Relaxed point defects in Ca3IrC3N3 (P63/m)

Each is one defect in a periodic cell, named by the atoms that it adds and removes. Nearby atoms may have rearranged, and its site needn't be the most stable one. Unless it was free, the lattice is the bulk crystal's, which may come from another functional.

Ca in place of one Ir atom (C18Ca19Ir5N18, charge +3), loosely relaxed in r2SCAN:
60
Lattice="8.5629 0 -5.0673 -4.2815 7.4157 -5.0673 4.2815 7.4157 5.0673" pbc="T T T"
N 5.062 8.751 -8.997
N 3.022 9.705 -6.5
C 3.714 4.686 -6.375
Ca 6.494 5.02 -6.353
Ca 1.272 6.947 -6.398
N -1.868 7.483 -6.375
N 7.199 2.183 -6.336
N 3.604 5.921 -6.326
Ca 4.692 8.092 -6.318
N 6.956 7.305 -6.236
N 5.17 9.325 -4.156
C 4.937 10.531 -4.101
Ca 6.588 2.314 -3.852
C -1.743 5.19 -3.874
N -2.936 5.483 -3.862
C 1.237 6.431 -3.879
N 1.975 7.426 -3.929
Ca 2.365 9.763 -3.878
Ca 7.603 12.218 -3.889
Ir 4.311 12.332 -3.904
Ca 3.36 4.789 -3.833
Ir 0.125 4.909 -3.85
N 5.95 5.348 -3.813
Ca -1.185 7.829 -3.846
Ca 7.253 8.08 -3.768
C 5.426 13.849 -3.841
C 9.537 2.426 -3.474
C 9.62 6.255 -3.514
C 7.04 4.982 -3.421
Ca 9.056 4.232 -1.892
N 11.53 5.434 -1.373
Ca 5.152 10.312 -1.369
C 3.173 1.037 -1.316
Ca 0.982 2.496 -1.286
C 6.077 2.451 -1.349
Ir 4.219 2.6 -1.317
C 3.49 4.329 -1.294
N 3.248 5.544 -1.262
Ca 1.451 7.066 -1.343
N 6.574 7.762 -1.321
C -1.014 8.402 -1.263
C 7.308 8.752 -1.276
N 2.985 9.353 -1.306
C 1.809 9.721 -1.347
C 10.268 9.873 -1.325
Ir -0.053 9.991 -1.342
Ir 8.445 10.261 -1.304
C -0.841 11.705 -1.344
Ca 1.799 12.631 -1.318
Ca 5.79 5.562 -1.189
Ca 10.09 7.306 -1.173
Ca 3.33 4.702 1.219
C 6.737 5.219 1.226
N 1.443 7.361 1.21
Ca 7.062 7.906 1.219
Ca 2.41 9.687 1.183
N 5.545 5.569 1.27
N 10.458 7.423 1.285
N 5.147 9.304 1.317
C 4.957 10.519 1.274

Ca in place of one Ir atom (C18Ca19Ir5N18, charge -1), loosely relaxed in r2SCAN:
60
Lattice="8.5629 0 -5.0673 -4.2815 7.4157 -5.0673 4.2815 7.4157 5.0673" pbc="T T T"
C 3.5 4.236 -6.397
N 3.236 5.446 -6.4
Ca 1.478 7 -6.401
N 2.998 9.278 -6.365
C 1.807 9.628 -6.365
N 7.366 2.105 -6.29
Ca 5.984 5.206 -6.301
N 6.743 7.39 -6.304
Ca 5.32 9.392 -6.332
Ir 4.289 12.359 -3.988
Ca 3.176 4.75 -3.859
Ir 0.001 4.935 -3.852
N 5.43 5.441 -3.866
Ca -1.454 7.773 -3.859
N 5.39 9.419 -3.852
Ca 2.508 9.649 -3.869
C 5.027 10.606 -3.938
Ca 7.523 12.165 -3.874
C 5.437 13.868 -3.932
Ca 6.746 2.346 -3.775
C -1.874 5.176 -3.82
N -3.068 5.501 -3.817
C 1.137 6.443 -3.832
N 2.013 7.319 -3.832
Ca 7.227 7.809 -3.789
C 9.343 3.128 -3.51
C 6.596 5.184 -3.507
C 9.715 6.494 -3.528
Ca 8.551 4.942 -2.205
N 2.226 0.068 -1.334
C 3.115 0.921 -1.326
Ir 4.224 2.443 -1.317
C 3.395 4.114 -1.286
Ca 5.478 5.515 -1.254
Ca 10.563 7.321 -1.261
N 6.543 7.586 -1.319
C -0.971 8.308 -1.295
C 7.453 8.432 -1.313
N 3.102 9.329 -1.334
C 1.916 9.685 -1.33
C 10.438 9.837 -1.288
Ir 0.044 9.872 -1.332
Ir 8.576 9.943 -1.321
Ca 5.342 10.012 -1.348
C -0.686 11.604 -1.311
Ca 1.78 12.584 -1.338
N -0.966 12.815 -1.304
Ca 1.059 2.682 -1.214
N 3.021 5.306 -1.245
Ca 1.479 7.041 -1.247
C 6.688 5.177 1.13
N 1.152 1.992 1.198
N 5.48 5.454 1.223
N 1.964 7.38 1.176
N 10.545 7.375 1.226
Ca 7.136 7.851 1.194
N 5.339 9.416 1.24
Ca 2.547 9.662 1.205
C 5.009 10.609 1.225
Ca 3.144 4.756 1.29

Ca in place of one Ir atom (C18Ca19Ir5N18, charge -3), loosely relaxed in r2SCAN:
60
Lattice="8.5629 0 -5.0673 -4.2815 7.4157 -5.0673 4.2815 7.4157 5.0673" pbc="T T T"
N 3.089 5.386 -6.365
N -1.901 7.376 -6.368
N 3.08 9.332 -6.356
Ca 5.367 9.911 -6.39
Ca 5.52 5.392 -6.31
Ca 1.465 6.997 -6.324
N 6.602 7.509 -6.264
C 7.519 8.358 -6.267
C 1.889 9.679 -6.338
N 7.294 1.984 -6.242
C 9.378 3.099 -4.008
C 6.573 5.141 -4.018
Ir 4.293 12.357 -3.898
C 5.417 13.878 -3.853
Ca 6.822 2.291 -3.804
N 2.004 7.366 -3.767
Ca 7.146 7.764 -3.788
N 5.383 9.42 -3.803
Ca 2.564 9.689 -3.817
C 5.049 10.618 -3.833
Ca 7.472 12.2 -3.813
C 0.735 3.202 -3.687
Ca 3.161 4.654 -3.735
C -1.867 5.189 -3.69
N 5.369 5.384 -3.746
C 1.168 6.452 -3.668
Ca -1.354 7.818 -3.713
N -3.124 9.335 -3.731
Ir 0.009 4.954 -3.621
C 3.26 0.848 -1.262
Ca 5.898 5.231 -1.328
Ca 10.173 7.185 -1.336
N 6.512 7.503 -1.277
C 7.485 8.304 -1.291
N 3.101 9.555 -1.29
C 1.882 9.846 -1.253
Ca 5.386 9.884 -1.259
Ir 8.5 9.904 -1.255
C 7.589 11.557 -1.255
C -0.764 11.66 -1.276
Ca 1.747 12.569 -1.265
N -0.983 12.887 -1.273
Ca 1.046 2.05 -1.237
Ir 4.295 2.41 -1.219
C 3.484 4.122 -1.183
N 3.209 5.339 -1.19
Ca 1.967 7.336 -1.212
C 10.39 9.836 -1.209
Ir 0.005 9.938 -1.241
Ca 0.01 4.933 -0.145
C 1.159 6.566 1.059
C 6.695 5.143 1.214
Ca 7.1 7.768 1.218
Ca 3.163 4.852 1.288
N 5.486 5.434 1.251
N 10.549 7.365 1.269
N 1.965 7.508 1.333
N 5.37 9.426 1.293
N 1.205 12.875 1.275
Ca 2.501 9.75 1.35

Ca in place of one Ir atom (C18Ca19Ir5N18, charge +2, atomic moments summing to 0.5 μB), loosely relaxed in r2SCAN:
60
Lattice="8.5629 0 -5.0673 -4.2815 7.4157 -5.0673 4.2815 7.4157 5.0673" pbc="T T T"
N 5.068 8.724 -8.962
C 3.711 4.685 -6.376
Ca 1.33 6.999 -6.407
N -1.876 7.485 -6.38
N 2.942 9.483 -6.435
N 7.202 2.193 -6.308
Ca 6.494 5.034 -6.298
N 3.615 5.922 -6.33
N 7.024 7.299 -6.282
Ca 4.751 8.084 -6.271
N 5.257 9.308 -4.131
C 4.978 10.504 -4.114
Ir 0.108 4.896 -3.855
C -1.766 5.167 -3.864
C 1.215 6.417 -3.878
N 1.96 7.41 -3.908
Ca 2.386 9.744 -3.877
Ca 7.591 12.147 -3.901
Ir 4.324 12.31 -3.946
C 5.403 13.854 -3.863
Ca 6.509 2.384 -3.812
Ca 3.403 4.876 -3.833
N 5.885 5.452 -3.822
Ca -1.185 7.824 -3.848
Ca 7.306 7.832 -3.759
C 9.458 2.413 -3.452
C 9.614 6.243 -3.505
C 6.996 5.042 -3.428
Ca 8.959 4.32 -2
C 1.831 9.717 -1.36
Ir -0.022 10.006 -1.368
Ca 5.169 10.294 -1.385
C -0.765 11.743 -1.355
C 3.151 1.048 -1.319
C 6.027 2.378 -1.308
Ca 0.974 2.542 -1.284
Ir 4.181 2.621 -1.296
C 3.456 4.351 -1.284
N 11.666 5.494 -1.346
N 3.225 5.57 -1.256
Ca 1.41 7.061 -1.32
N 6.573 7.761 -1.305
C -0.986 8.421 -1.274
C 7.31 8.749 -1.291
N 3.002 9.334 -1.315
C 10.271 9.885 -1.312
Ir 8.449 10.262 -1.32
Ca 1.83 12.632 -1.326
Ca 5.771 5.557 -1.222
Ca 10.173 7.313 -1.194
Ca 3.322 4.823 1.23
C 6.752 5.218 1.196
N 1.44 7.372 1.215
Ca 7.081 7.913 1.207
Ca 2.386 9.649 1.182
N 1.325 12.874 1.207
N 5.569 5.593 1.252
N 10.372 7.471 1.271
N 5.145 9.292 1.328
C 4.938 10.502 1.265

Ca in place of one Ir atom (C18Ca19Ir5N18, charge -2, atomic moments summing to 0.5 μB), loosely relaxed in r2SCAN:
60
Lattice="8.5629 0 -5.0673 -4.2815 7.4157 -5.0673 4.2815 7.4157 5.0673" pbc="T T T"
N 3.068 5.373 -6.373
N 3.087 9.346 -6.361
Ca 5.368 9.939 -6.39
Ca 5.511 5.44 -6.312
Ca 1.475 7.018 -6.322
N -1.865 7.368 -6.347
N 6.597 7.529 -6.275
C 7.49 8.398 -6.287
C 1.895 9.682 -6.341
N 7.283 1.969 -6.25
C 9.388 3.077 -4.019
C 6.575 5.139 -4.024
Ir 4.291 12.362 -3.878
Ca 6.789 2.292 -3.799
N 2.002 7.358 -3.778
Ca 7.121 7.788 -3.795
N 5.368 9.425 -3.801
Ca 2.568 9.683 -3.823
C 5.046 10.625 -3.839
Ca 7.469 12.209 -3.821
C 5.416 13.882 -3.845
C 0.723 3.18 -3.674
Ca 3.175 4.631 -3.72
C -1.86 5.18 -3.681
N 5.377 5.394 -3.745
C 1.17 6.442 -3.675
Ca -1.336 7.805 -3.723
N -3.094 9.332 -3.736
Ir 0.018 4.938 -3.586
C 3.286 0.849 -1.258
Ca 1.037 2.003 -1.252
Ca 5.945 5.224 -1.333
Ca 10.143 7.139 -1.319
N 6.497 7.515 -1.287
C 7.439 8.335 -1.286
N 3.089 9.524 -1.275
C 1.879 9.842 -1.261
Ca 5.354 9.969 -1.257
C 7.619 11.563 -1.258
C -0.769 11.665 -1.275
Ca 1.736 12.587 -1.263
N -0.995 12.89 -1.267
Ir 4.3 2.425 -1.234
C 3.525 4.142 -1.185
N 3.241 5.354 -1.188
Ca 1.966 7.313 -1.237
C 10.376 9.787 -1.204
Ir 0.011 9.943 -1.248
Ir 8.493 9.898 -1.237
Ca 0.009 4.909 -0.164
C 1.158 6.546 1.057
C 6.697 5.158 1.219
Ca 7.119 7.78 1.231
Ca 3.191 4.866 1.293
N 5.493 5.457 1.261
N 10.545 7.371 1.272
N 1.975 7.469 1.341
N 5.355 9.407 1.29
Ca 2.465 9.747 1.347
N 1.212 12.852 1.275

Ca in place of one N atom (C18Ca19Ir6N17, charge +1), loosely relaxed in r2SCAN:
60
Lattice="8.5629 0 -5.0673 -4.2815 7.4157 -5.0673 4.2815 7.4157 5.0673" pbc="T T T"
N 7.344 1.974 -6.361
Ca 6.402 5.06 -6.368
Ca 1.32 6.767 -6.36
N 6.341 7.582 -6.375
C 7.259 8.414 -6.361
Ca 5.266 10.312 -6.407
C 3.704 4.332 -6.328
C 1.979 9.408 -6.28
N 7.479 12.785 -6.344
N 3.468 5.55 -6.247
N 3.159 9.04 -6.2
Ca 4.456 7.295 -4.879
C -1.731 5.235 -3.86
N -2.938 5.499 -3.869
C 6.403 5.496 -3.871
N 9.492 2.151 -3.84
Ca 6.718 2.27 -3.797
C 9.086 3.338 -3.835
Ir 0.14 4.989 -3.796
Ir 8.332 5.041 -3.793
C 1.405 6.382 -3.779
C 9.527 6.505 -3.791
N 2.319 7.221 -3.764
Ca -1.659 7.908 -3.805
Ca 7.387 8.01 -3.765
N 5.247 9.281 -3.805
C 4.945 10.485 -3.805
Ca 7.632 12.221 -3.809
Ir 4.302 12.253 -3.815
C 5.432 13.771 -3.841
Ca 3.407 4.282 -3.739
Ca 2.241 9.719 -3.735
Ca 6.067 5.292 -1.374
N 2.264 0.097 -1.271
C 3.171 0.938 -1.263
Ca 1.583 6.931 -1.256
Ca 10.051 7.003 -1.273
C 10.42 9.655 -1.305
Ir -0.066 9.839 -1.288
Ca 5.248 10.008 -1.267
Ir 8.562 9.967 -1.278
C -0.743 11.595 -1.294
Ca 1.784 12.594 -1.284
Ir 4.405 2.36 -1.242
Ca 1.063 2.629 -1.235
C 3.681 4.099 -1.181
N 3.295 5.273 -1.241
N 6.535 7.601 -1.161
C 7.403 8.473 -1.21
N 2.999 9.285 -1.205
C 1.795 9.576 -1.204
C 6.719 5.145 1.247
N 10.523 7.285 1.228
Ca 3.18 4.946 1.277
N 5.525 5.452 1.269
N 2.009 7.221 1.271
Ca 7.1 7.784 1.288
N 5.402 9.446 1.306
Ca 2.597 9.531 1.269
C 5.067 10.637 1.295

Ca in place of one N atom (C18Ca19Ir6N17, charge -1), loosely relaxed in r2SCAN:
60
Lattice="8.5629 0 -5.0673 -4.2815 7.4157 -5.0673 4.2815 7.4157 5.0673" pbc="T T T"
N 7.343 1.975 -6.369
C 3.66 4.334 -6.371
Ca 1.29 6.77 -6.351
N 6.347 7.656 -6.37
Ca 5.275 10.266 -6.445
N 3.365 5.538 -6.335
C 7.303 8.443 -6.346
C 1.989 9.397 -6.282
N 7.481 12.806 -6.323
Ca 6.513 5.045 -6.225
N 3.163 9.012 -6.207
Ca 4.477 7.23 -4.919
N -2.931 5.533 -3.869
C 6.063 5.517 -3.911
N 9.501 2.098 -3.841
Ca 6.709 2.278 -3.817
C 9.035 3.275 -3.836
Ir 0.138 4.983 -3.8
Ir 8.412 5.005 -3.778
C -1.73 5.242 -3.833
C 1.42 6.369 -3.769
C 9.517 6.497 -3.796
N 2.329 7.211 -3.753
Ca -1.664 7.901 -3.797
N 5.215 9.283 -3.824
C 4.924 10.488 -3.825
Ir 4.282 12.26 -3.793
Ca 7.643 12.257 -3.813
C 5.41 13.781 -3.849
Ca 3.745 4.421 -3.738
Ca 7.276 7.878 -3.746
Ca 2.287 9.684 -3.741
Ca 6.249 5.244 -1.498
N 2.26 0.093 -1.273
C 3.154 0.951 -1.266
Ca 10.001 7 -1.308
C 10.418 9.658 -1.32
Ir -0.017 9.876 -1.273
Ir 8.561 9.974 -1.299
Ca 5.282 10.058 -1.266
C -0.735 11.614 -1.287
Ca 1.816 12.589 -1.268
Ir 4.414 2.346 -1.236
Ca 1.063 2.679 -1.214
N 3.226 5.232 -1.167
Ca 1.567 6.937 -1.226
C 7.41 8.482 -1.207
N 3.043 9.279 -1.224
C 1.842 9.587 -1.214
C 3.675 4.088 -1.143
N 6.58 7.577 -1.133
C 6.694 5.167 1.25
N 10.512 7.286 1.208
Ca 3.168 4.961 1.308
N 5.513 5.505 1.299
N 1.992 7.245 1.266
Ca 7.062 7.812 1.288
N 5.315 9.417 1.302
Ca 2.59 9.521 1.271
C 5.059 10.627 1.297

Ir in place of one Ca atom (C18Ca17Ir7N18, charge +1), loosely relaxed in r2SCAN:
60
Lattice="8.5629 0 -5.0673 -4.2815 7.4157 -5.0673 4.2815 7.4157 5.0673" pbc="T T T"
N 5.361 5.886 -8.831
Ca 6.087 5.205 -6.354
Ca 1.423 6.908 -6.398
N 3.031 9.175 -6.401
C 3.559 4.138 -6.333
N 3.116 5.294 -6.329
C 7.321 8.252 -6.298
C 1.844 9.492 -6.331
Ca 5.277 9.937 -6.319
N 6.387 7.526 -6.009
Ir -0.863 8.028 -3.997
Ca 3.267 4.982 -3.855
C 0.872 7.131 -3.854
N 6.274 14.687 -3.857
Ca 6.684 2.185 -3.844
C 9.582 2.955 -3.821
C 0.614 3.705 -3.833
Ir 8.656 4.666 -3.834
C 6.795 5.013 -3.79
Ir -0.238 5.374 -3.799
N 5.604 5.365 -3.769
C -2.042 6.281 -3.786
N 2.119 7.203 -3.807
N -2.577 9.353 -3.807
N 5.395 9.481 -3.784
Ca 2.425 9.627 -3.803
C 4.951 10.635 -3.807
Ca 7.503 12.19 -3.768
Ir 4.206 12.366 -3.784
C 5.379 13.833 -3.844
Ca 7.089 7.775 -3.725
N 3.233 5.263 -1.397
N 11.659 9.257 -1.36
Ir 0.013 9.709 -1.404
Ca 1.016 2.665 -1.32
C 3.521 4.063 -1.31
Ca 1.483 6.841 -1.254
Ca 10.097 6.861 -1.297
C 7.386 8.394 -1.256
C 1.885 9.497 -1.271
C 10.461 9.558 -1.332
Ir 8.599 9.834 -1.315
Ca 5.315 10.117 -1.323
C -0.695 11.448 -1.262
Ca 1.627 12.868 -1.253
Ca 6.008 5.199 -1.245
N 6.479 7.557 -1.221
N 3.09 9.255 -1.204
N -0.993 12.643 -1.182
C 2.95 0.863 -1.09
Ir 4.264 2.352 -1.14
N 5.359 9.971 1.196
Ca 3.281 4.393 1.254
C 6.614 5.205 1.291
N 5.404 5.433 1.268
C 1.213 6.183 1.26
N 1.956 7.172 1.252
Ca 7.1 8.051 1.286
Ca 2.556 9.448 1.251
N 6.224 7.749 3.46

Ir in place of one Ca atom (C18Ca17Ir7N18, charge +3), loosely relaxed in r2SCAN:
60
Lattice="8.5629 0 -5.0673 -4.2815 7.4157 -5.0673 4.2815 7.4157 5.0673" pbc="T T T"
N 3.082 9.186 -6.475
Ca 1.397 6.862 -6.367
C 3.531 4.127 -6.294
Ca 5.945 5.23 -6.316
N 3.151 5.307 -6.338
C 1.905 9.446 -6.312
Ca 5.332 9.933 -6.315
N 7.467 12.639 -6.238
N 6.548 7.49 -6.112
Ca 6.636 2.159 -3.842
C 0.71 3.81 -3.834
Ir 8.724 4.628 -3.795
C 6.849 4.982 -3.785
Ca 3.207 5.05 -3.842
C -2.066 5.27 -3.823
N 5.655 5.274 -3.772
Ir -0.172 5.467 -3.799
C 1.041 7.123 -3.769
Ca 7.213 7.853 -3.799
N -2.275 9.474 -3.78
N 5.545 9.58 -3.831
Ca 2.349 9.679 -3.784
C 4.942 10.664 -3.823
Ca 7.311 11.969 -3.76
Ir 4.116 12.36 -3.757
N 9.586 12.54 -3.813
C 5.32 13.806 -3.818
N 6.208 14.66 -3.825
N 2.286 7.329 -3.737
Ir -0.701 8.168 -3.737
Ir 0.085 9.784 -1.469
N 3.154 5.166 -1.359
C -1.116 8.223 -1.446
Ca 1.006 2.745 -1.304
C 3.562 4.011 -1.255
Ca 1.544 6.921 -1.254
N 6.47 7.524 -1.333
C 7.373 8.366 -1.293
N 11.642 9.36 -1.333
C 10.43 9.606 -1.284
Ir 8.563 9.821 -1.263
Ca 5.323 10.118 -1.307
C -0.733 11.469 -1.281
Ca 1.584 12.832 -1.31
C 2.964 0.926 -1.243
Ca 6.026 5.194 -1.243
Ca 10.055 6.918 -1.235
C 1.939 9.538 -1.236
Ir 4.312 2.302 -1.039
N 3.115 9.268 -1.043
N 5.367 5.672 1.228
Ca 6.959 8.016 1.187
N 5.458 10.082 1.238
C 1.209 3.002 1.279
Ca 3.322 4.516 1.267
C 6.55 5.309 1.267
C 1.09 6.279 1.276
N 1.623 7.383 1.277
Ca 2.369 9.747 1.308
N 6.229 7.748 3.519

Ir in place of one Ca atom (C18Ca17Ir7N18, charge -1), loosely relaxed in r2SCAN:
60
Lattice="8.5629 0 -5.0673 -4.2815 7.4157 -5.0673 4.2815 7.4157 5.0673" pbc="T T T"
C 3.561 4.3 -6.354
Ca 6.12 5.306 -6.404
N 3.197 5.477 -6.409
N -1.435 7.481 -6.362
N 3.034 9.099 -6.414
C 1.871 9.481 -6.354
Ca 5.267 9.936 -6.385
Ca 1.217 6.897 -6.299
N 6.995 7.466 -6.33
N 7.603 12.995 -6.192
C -1.105 8.46 -5.653
N 5.523 5.647 -3.86
Ca 7.281 7.931 -3.927
N 5.398 9.315 -3.867
N 9.38 1.851 -3.809
Ca 6.719 2.145 -3.822
C 9.14 3.079 -3.796
Ir 0.086 4.763 -3.806
Ca 3.296 4.837 -3.84
Ir 8.526 4.861 -3.787
C -1.784 5.07 -3.805
C 6.687 5.251 -3.825
C 1.155 6.315 -3.819
C 9.629 6.377 -3.797
N 1.978 7.231 -3.821
Ir -1.302 9.116 -3.798
Ca 2.29 9.567 -3.789
C 4.928 10.457 -3.843
Ir 4.192 12.195 -3.828
Ca 7.528 12.153 -3.806
C 5.263 13.731 -3.815
C -1.133 8.473 -1.879
Ir 0.067 10.078 -1.502
C 3.568 4.37 -1.251
Ca 6.135 5.254 -1.276
N 3.171 5.524 -1.35
Ca 1.184 6.938 -1.339
Ca 9.982 6.969 -1.261
N 6.643 7.534 -1.294
C 7.45 8.46 -1.273
N 11.575 9.197 -1.278
C 1.849 9.537 -1.253
C 10.416 9.623 -1.268
Ca 5.248 9.988 -1.254
Ir 8.567 9.972 -1.254
C -0.642 11.81 -1.281
Ca 1 2.556 -1.216
N 3.024 9.18 -1.175
Ca 1.872 12.74 -1.209
Ir 4.394 2.678 -1.038
Ca 3.268 4.714 1.28
C 6.633 5.225 1.277
N 5.503 5.709 1.288
N 1.761 7.398 1.254
N 10.219 7.353 1.276
Ca 7.253 7.854 1.327
Ca 2.454 9.66 1.276
C 5.049 10.44 1.321
N 1.278 12.626 1.266
N 5.417 9.26 1.388

Ir in place of one Ca atom (C18Ca17Ir7N18, charge -3), loosely relaxed in r2SCAN:
60
Lattice="8.5629 0 -5.0673 -4.2815 7.4157 -5.0673 4.2815 7.4157 5.0673" pbc="T T T"
Ca 6.084 5.328 -6.395
N 3.244 5.433 -6.395
N 6.732 7.538 -6.362
N 3.072 9.096 -6.361
Ca 5.293 9.924 -6.403
C 3.574 4.244 -6.338
Ca 1.371 6.952 -6.281
N -1.805 7.557 -6.32
C 1.905 9.521 -6.329
N 7.566 12.921 -6.217
C -1.177 8.486 -5.734
Ca 7.274 7.983 -4.019
N 5.489 5.615 -3.855
N 5.387 9.396 -3.855
N 9.385 1.917 -3.823
Ca 6.729 2.169 -3.775
C 9.14 3.135 -3.812
Ir 0.073 4.777 -3.817
Ca 3.287 4.754 -3.8
Ir 8.521 4.925 -3.803
C -1.799 5.062 -3.801
C 6.67 5.264 -3.822
C 1.178 6.305 -3.814
N 2.048 7.184 -3.82
Ir -1.162 9.115 -3.809
Ca 2.304 9.566 -3.803
C 4.922 10.54 -3.833
Ca 7.52 12.099 -3.801
Ir 4.208 12.289 -3.823
C 5.355 13.771 -3.788
C -1.204 8.467 -1.883
N 6.528 7.573 -1.354
Ir 0.076 10.017 -1.41
C 3.563 4.296 -1.275
Ca 6.031 5.292 -1.268
N 3.236 5.492 -1.301
Ca 10.013 6.949 -1.258
Ca 1.362 6.953 -1.325
C 7.406 8.424 -1.278
N 11.597 9.219 -1.281
C 1.87 9.522 -1.278
C 10.425 9.597 -1.257
Ca 5.229 9.942 -1.268
Ca 1.046 2.537 -1.219
Ir 4.391 2.607 -1.169
N 3.042 9.107 -1.239
Ir 8.566 9.912 -1.246
C -0.704 11.714 -1.247
Ca 1.768 12.773 -1.202
Ca 2.433 9.649 1.246
Ca 3.291 4.699 1.271
C 6.642 5.28 1.288
N 5.481 5.678 1.29
C 1.13 6.39 1.278
N 1.918 7.34 1.285
N 10.421 7.31 1.283
N 5.344 9.248 1.312
C 5.013 10.44 1.291
N 1.26 12.612 1.282
Ca 7.32 8.002 1.493

Ir in place of one Ca atom (C18Ca17Ir7N18, charge +2, atomic moments summing to 0.5 μB), loosely relaxed in r2SCAN:
60
Lattice="8.5629 0 -5.0673 -4.2815 7.4157 -5.0673 4.2815 7.4157 5.0673" pbc="T T T"
N 3.072 9.191 -6.463
Ca 1.402 6.852 -6.366
C 3.54 4.111 -6.292
Ca 5.985 5.234 -6.319
N 3.143 5.283 -6.338
C 1.891 9.46 -6.323
Ca 5.322 9.927 -6.311
N 7.48 12.638 -6.245
N 6.475 7.519 -6.122
Ca 6.647 2.169 -3.845
C 0.719 3.8 -3.83
Ir 8.704 4.642 -3.806
C 6.835 4.999 -3.786
Ca 3.206 5.059 -3.837
C -2.06 5.254 -3.828
N 5.636 5.288 -3.774
Ir -0.157 5.463 -3.794
C 1.05 7.096 -3.78
N 2.299 7.31 -3.756
Ca 7.226 7.883 -3.84
N -2.312 9.474 -3.772
N 5.564 9.604 -3.827
Ca 2.326 9.671 -3.777
C 4.944 10.677 -3.821
Ca 7.326 11.951 -3.77
Ir 4.127 12.377 -3.778
N 9.587 12.547 -3.814
C 5.339 13.814 -3.816
N 6.228 14.669 -3.829
Ir -0.712 8.13 -3.726
C -1.162 8.211 -1.489
N 3.205 5.194 -1.355
Ir 0.069 9.772 -1.448
Ca 1.006 2.753 -1.307
C 3.567 4.019 -1.258
Ca 1.552 6.912 -1.254
N 6.446 7.543 -1.328
C 7.366 8.364 -1.293
N 11.649 9.353 -1.336
C 10.435 9.59 -1.289
Ca 5.312 10.115 -1.307
C -0.743 11.456 -1.283
Ca 1.571 12.85 -1.302
C 2.949 0.918 -1.172
Ca 6.023 5.217 -1.242
Ca 10.051 6.893 -1.248
C 1.927 9.539 -1.236
Ir 8.571 9.811 -1.247
Ir 4.307 2.308 -1.053
N 3.115 9.282 -1.073
N 5.373 5.658 1.243
Ca 6.971 8.04 1.227
N 5.453 10.061 1.234
C 1.189 3.013 1.282
Ca 3.319 4.529 1.27
C 6.559 5.311 1.279
C 1.108 6.275 1.271
N 1.697 7.355 1.276
Ca 2.398 9.71 1.297
N 6.204 7.767 3.546

Ir in place of one Ca atom (C18Ca17Ir7N18, charge -2, atomic moments summing to 0.5 μB), loosely relaxed in r2SCAN:
60
Lattice="8.5629 0 -5.0673 -4.2815 7.4157 -5.0673 4.2815 7.4157 5.0673" pbc="T T T"
C 3.565 4.294 -6.356
Ca 6.128 5.305 -6.405
N 3.193 5.468 -6.402
N -1.482 7.51 -6.364
N 6.884 7.488 -6.353
N 3.045 9.079 -6.374
Ca 5.281 9.928 -6.38
Ca 1.227 6.903 -6.29
C 1.88 9.476 -6.348
C -1.124 8.472 -5.635
Ca 7.289 7.961 -3.984
N 5.515 5.647 -3.862
N 9.38 1.862 -3.793
Ca 6.706 2.166 -3.8
C 9.139 3.087 -3.786
Ir 0.075 4.746 -3.809
Ca 3.293 4.813 -3.838
Ir 8.527 4.873 -3.782
C -1.79 5.074 -3.814
C 6.683 5.259 -3.824
C 1.147 6.29 -3.806
N 1.984 7.196 -3.811
Ir -1.234 9.123 -3.796
N 5.362 9.307 -3.845
Ca 2.296 9.552 -3.797
C 4.921 10.459 -3.833
Ca 7.533 12.127 -3.81
Ir 4.205 12.211 -3.836
C 5.286 13.74 -3.811
C -1.159 8.499 -1.838
Ir 0.064 10.069 -1.43
C 3.543 4.353 -1.284
Ca 6.099 5.275 -1.281
N 3.194 5.532 -1.314
Ca 1.245 6.963 -1.323
Ca 9.991 6.976 -1.27
N 6.624 7.545 -1.295
C 7.445 8.459 -1.284
N 11.59 9.209 -1.268
C 1.852 9.547 -1.274
C 10.429 9.626 -1.267
Ca 5.24 9.952 -1.261
Ir 8.573 9.961 -1.269
C -0.673 11.788 -1.258
Ca 1.032 2.552 -1.202
N 3.02 9.133 -1.224
Ca 1.836 12.766 -1.214
Ir 4.398 2.677 -1.105
N -0.97 12.991 -1.147
Ca 3.292 4.729 1.273
C 6.65 5.234 1.275
N 5.514 5.706 1.287
C 1.096 6.376 1.27
N 1.835 7.366 1.261
N 10.247 7.357 1.279
Ca 7.278 7.892 1.34
Ca 2.436 9.644 1.254
C 5.027 10.42 1.314
N 1.277 12.668 1.26
N 5.376 9.232 1.362

Ir in place of one C atom (C17Ca18Ir7N18, charge +1), loosely relaxed in r2SCAN:
60
Lattice="8.5629 0 -5.0673 -4.2815 7.4157 -5.0673 4.2815 7.4157 5.0673" pbc="T T T"
Ca 5.924 5.488 -6.694
N 3.048 5.306 -6.451
N 6.511 7.685 -6.365
N 7.351 12.707 -6.395
C 3.621 4.237 -6.317
Ca 1.338 6.912 -6.331
C 7.462 8.472 -6.323
N 3.107 9.21 -6.268
C 1.914 9.544 -6.279
Ca 5.321 10.074 -6.283
Ir 6.183 4.546 -4.197
Ir 8.551 4.802 -3.985
C -1.942 5.259 -3.989
C 9.358 3.129 -3.854
Ir -0.088 4.964 -3.862
Ca 7.487 12.12 -3.894
C 1.094 6.421 -3.79
C 9.59 6.367 -3.787
N 1.978 7.276 -3.759
Ca 6.899 7.681 -3.839
Ca -1.315 7.959 -3.813
Ca 2.484 9.593 -3.778
C 4.98 10.659 -3.76
Ir 4.146 12.337 -3.811
C 5.377 13.737 -3.798
N 6.339 14.505 -3.795
Ca 7.019 1.854 -3.664
N 9.643 1.941 -3.73
Ca 3.161 4.775 -3.713
N 5.509 9.542 -3.725
N 5.254 5.92 -3.515
Ca 1.7 12.694 -1.375
N 2.235 0.156 -1.31
C 3.134 0.994 -1.258
Ca 1.045 2.657 -1.324
Ca 5.965 5.336 -1.28
Ca 1.485 6.965 -1.255
N 6.964 7.678 -1.294
Ir 0.11 9.892 -1.282
C -0.726 11.57 -1.318
Ir 4.334 2.433 -1.188
C 3.558 4.143 -1.218
N 3.122 5.303 -1.22
Ca 9.987 6.93 -1.234
N 3.146 9.205 -1.226
C 10.72 9.503 -1.188
C 1.972 9.588 -1.245
Ca 5.351 10.104 -1.249
C 7.755 8.605 -1.119
Ir 8.929 10.085 -0.945
N 1.139 12.973 1.055
C 6.578 5.279 1.209
N 5.418 5.706 1.198
N 5.417 9.515 1.238
C 4.966 10.669 1.24
Ca 3.245 4.758 1.253
N 1.801 7.32 1.325
Ca 7.127 7.905 1.299
Ca 2.487 9.611 1.269
N 3.235 8.948 3.736
